Relaxed surfaces of BaSi4O9 (C2/m)

Miller indices refer to the conventional cell with roughly a = 22.7 Å, b = 7.9 Å, c = 4.7 Å, beta = 102.0°. A slab's termination, or an adsorbate's site, needn't be the most stable one. Unless it was free, the lattice is the bulk crystal's, which may come from another functional.

A (100) slab (2 Ba, 18 O and 8 Si atoms), relaxed in r2SCAN:
28
Lattice="4.7164 0 0 0 7.8084 0 0 0 25.6854" pbc="T T F"
Ba 4.442 0 8.192
O 2.357 1.518 8.494
O 2.357 6.29 8.494
O 1.448 3.904 9.38
Si 1.837 2.367 9.72
Si 1.837 5.441 9.72
O 0.438 1.637 10.243
O 0.438 6.172 10.243
O 2.793 2.396 11.049
O 2.793 5.412 11.049
Si 4.093 1.563 11.469
Si 4.093 6.245 11.469
O 3.689 0 11.628
O 0 2.125 12.843
O 0 5.684 12.843
O 1.028 0 14.057
Si 0.624 1.563 14.217
Si 0.624 6.245 14.217
O 1.923 2.396 14.637
O 1.923 5.412 14.637
O 4.278 1.637 15.442
O 4.278 6.172 15.442
Si 2.88 2.367 15.966
Si 2.88 5.441 15.966
O 3.268 3.904 16.306
O 2.36 1.518 17.192
O 2.36 6.29 17.192
Ba 0.275 0 17.493
